Relaxed point defects in CoNi3Si4 (R3)

Each is one defect in a periodic cell, named by the atoms that it adds and removes. Nearby atoms may have rearranged, and its site needn't be the most stable one. Unless it was free, the lattice is the bulk crystal's, which may come from another functional.

As in place of one Co atom (AsCo8Ni27Si36), relaxed in r2SCAN:
72
Lattice="3.144 -5.4455 -7.64 3.144 5.4455 -7.64 6.288 0 7.64" pbc="T T T"
As 6.288 0 -13.615
Si 5.561 -1.655 -12.148
Si 8.084 0.198 -12.148
Si 5.218 1.457 -12.148
Ni 7.243 -1.29 -10.514
Ni 4.693 -0.182 -10.514
Ni 6.928 1.472 -10.514
Si 5.31 -2.393 -9.781
Si 8.85 0.349 -9.781
Si 4.704 2.044 -9.781
Si 6.288 0 -8.803
Ni 4.746 -3.815 -8.048
Ni 6.893 -2.207 -8.026
Ni 4.074 0.579 -8.026
Ni 10.363 0.573 -8.048
Ni 7.897 1.627 -8.026
Ni 3.755 3.242 -8.048
Si 4.701 -1.577 -7.281
Si 8.448 -0.586 -7.281
Si 5.716 2.163 -7.281
Co 6.288 0 -6.538
Si 6.24 -3.65 -6.26
Si 9.473 1.783 -6.26
Si 3.151 1.867 -6.26
Ni 4.083 -2.947 -5.481
Ni 7.834 -2.025 -5.511
Ni 9.943 -0.436 -5.481
Ni 3.761 -0.326 -5.511
Ni 7.269 2.351 -5.511
Ni 4.838 3.383 -5.481
Si 5.686 -1.438 -4.737
Si 7.834 0.198 -4.737
Si 5.344 1.24 -4.737
Co 6.328 -3.589 -3.955
Co 3.16 1.76 -3.955
Co 9.376 1.829 -3.955
Si 3.158 -1.764 -3.72
Si 9.38 -1.829 -3.72
Si 6.325 3.592 -3.72
Ni 7.199 -1.252 -2.941
Ni 4.748 -0.163 -2.941
Ni 6.917 1.415 -2.941
Si 7.859 -3.402 -2.191
Si 5.319 -2.357 -2.173
Si 2.557 0.341 -2.191
Si 8.814 0.339 -2.173
Si 4.731 2.018 -2.173
Si 8.449 3.061 -2.191
Co 3.167 -1.809 -1.442
Co 9.415 -1.798 -1.442
Co 6.282 3.607 -1.442
Si 6.288 0 -1.16
Ni 6.903 -2.172 -0.398
Ni 4.099 0.553 -0.398
Ni 7.862 1.619 -0.398
Si 8.849 -3.241 0.296
Si 2.201 -0.597 0.296
Si 7.814 3.838 0.296
Si 4.728 -1.607 0.352
Si 8.46 -0.547 0.352
Si 5.676 2.154 0.352
Co 6.288 0 1.132
Ni 7.875 -1.972 2.13
Ni 3.787 -0.389 2.13
Ni 7.202 2.361 2.13
Si 5.692 -1.46 2.911
Si 7.85 0.214 2.911
Si 5.322 1.246 2.911
Ni 7.212 -1.254 4.704
Ni 4.74 -0.173 4.704
Ni 6.912 1.427 4.704
Si 6.288 0 6.584

As in place of one Ni atom (AsCo9Ni26Si36), relaxed in r2SCAN:
72
Lattice="3.144 -5.4455 -7.64 3.144 5.4455 -7.64 6.288 0 7.64" pbc="T T T"
Co 6.255 -0.035 -14.118
Si 5.333 1.29 -12.359
Si 5.667 -1.494 -12.336
Si 7.805 0.153 -12.299
Ni 7.21 -1.3 -10.544
Ni 4.713 -0.185 -10.548
Ni 6.878 1.439 -10.526
Si 5.305 -2.395 -9.813
Si 8.82 0.333 -9.82
Si 4.686 2.038 -9.789
Si 6.3 0.023 -8.806
Ni 4.734 -3.821 -8.051
Ni 6.944 -2.176 -8.04
Ni 10.339 0.542 -8.031
Ni 4.043 0.603 -8.018
Ni 7.866 1.642 -8.046
Ni 3.755 3.265 -7.998
Si 4.781 -1.465 -7.419
Si 8.466 -0.553 -7.261
Si 5.685 2.189 -7.259
Co 6.326 0.072 -6.516
Si 6.57 -3.724 -6.313
Si 9.392 1.81 -6.261
Si 3.13 1.837 -6.231
As 4.458 -2.916 -5.544
Ni 7.944 -1.987 -5.468
Ni 10.058 -0.374 -5.459
Ni 3.762 -0.29 -5.455
Ni 7.207 2.373 -5.462
Ni 4.72 3.442 -5.467
Si 5.852 -1.23 -4.652
Si 7.905 0.237 -4.712
Si 5.296 1.296 -4.703
Co 6.289 -3.654 -3.959
Co 3.12 1.813 -3.937
Co 9.413 1.811 -3.943
Si 3.041 -1.817 -3.695
Si 9.454 -1.826 -3.683
Si 6.278 3.617 -3.685
Ni 7.261 -1.265 -2.886
Ni 4.701 -0.186 -2.93
Ni 6.915 1.437 -2.92
Si 7.85 -3.43 -2.166
Si 5.29 -2.372 -2.203
Si 2.525 0.336 -2.17
Si 8.829 0.343 -2.16
Si 4.723 2.016 -2.172
Si 8.443 3.059 -2.151
Co 3.12 -1.804 -1.396
Co 9.427 -1.836 -1.383
Co 6.286 3.621 -1.396
Si 6.305 -0.013 -1.151
Ni 6.878 -2.202 -0.408
Ni 4.118 0.5 -0.435
Ni 7.888 1.62 -0.365
Si 8.766 -3.323 0.399
Si 4.716 -1.619 0.379
Si 8.471 -0.608 0.414
Si 2.156 -0.535 0.398
Si 5.73 2.154 0.359
Si 7.846 3.836 0.392
Co 6.295 -0.013 1.143
Ni 7.784 -2.009 2.164
Ni 3.755 -0.41 2.181
Ni 7.213 2.344 2.179
Si 5.659 -1.48 2.942
Si 7.854 0.198 2.938
Si 5.329 1.222 2.959
Ni 7.171 -1.256 4.748
Ni 4.713 -0.197 4.733
Ni 6.894 1.426 4.728
Si 6.271 0.004 6.511

As in place of one Si atom (AsCo9Ni27Si35), relaxed in r2SCAN:
72
Lattice="3.144 -5.4455 -7.64 3.144 5.4455 -7.64 6.288 0 7.64" pbc="T T T"
Co 6.291 0.002 -14.141
Si 5.697 -1.464 -12.347
Si 7.858 0.22 -12.347
Si 5.319 1.25 -12.347
Ni 7.265 -1.315 -10.605
Ni 4.664 -0.184 -10.605
Ni 6.943 1.504 -10.607
Si 5.303 -2.401 -9.828
Si 8.866 0.348 -9.827
Si 4.705 2.059 -9.828
As 6.292 0.002 -8.811
Ni 4.734 -3.807 -8.022
Ni 6.915 -2.232 -7.994
Ni 4.045 0.578 -7.994
Ni 10.369 0.558 -8.022
Ni 7.915 1.659 -7.993
Ni 3.772 3.255 -8.023
Si 4.689 -1.615 -7.227
Si 8.492 -0.577 -7.227
Si 5.693 2.197 -7.228
Co 6.292 0.002 -6.459
Si 6.283 -3.639 -6.241
Si 3.143 1.829 -6.241
Si 9.448 1.815 -6.241
Ni 4.074 -3.077 -5.472
Ni 7.87 -1.999 -5.466
Ni 3.769 -0.365 -5.466
Ni 10.067 -0.378 -5.471
Ni 7.234 2.37 -5.466
Ni 4.734 3.462 -5.472
Si 5.684 -1.473 -4.707
Si 7.872 0.213 -4.707
Si 5.318 1.265 -4.707
Co 6.3 -3.626 -3.952
Co 3.145 1.808 -3.952
Co 9.428 1.823 -3.952
Si 3.144 -1.794 -3.699
Si 9.42 -1.826 -3.698
Si 6.309 3.625 -3.699
Ni 7.219 -1.263 -2.926
Ni 4.732 -0.169 -2.926
Ni 6.923 1.438 -2.927
Si 7.866 -3.41 -2.165
Si 5.32 -2.357 -2.158
Si 2.55 0.344 -2.164
Si 8.82 0.34 -2.157
Si 4.735 2.023 -2.158
Si 8.459 3.071 -2.165
Co 3.141 -1.808 -1.398
Co 9.434 -1.822 -1.398
Co 6.299 3.635 -1.399
Si 6.292 0.002 -1.155
Ni 6.928 -2.183 -0.375
Ni 4.081 0.543 -0.375
Ni 7.865 1.646 -0.374
Si 8.834 -3.288 0.384
Si 4.727 -1.595 0.383
Si 2.171 -0.555 0.384
Si 8.456 -0.555 0.383
Si 5.691 2.155 0.383
Si 7.869 3.849 0.384
Co 6.292 0.002 1.143
Ni 7.878 -1.992 2.173
Ni 3.771 -0.375 2.173
Ni 7.225 2.373 2.173
Si 5.692 -1.468 2.922
Si 7.864 0.217 2.922
Si 5.319 1.256 2.922
Ni 7.216 -1.248 4.714
Ni 4.747 -0.174 4.714
Ni 6.912 1.428 4.714
Si 6.292 0.002 6.492
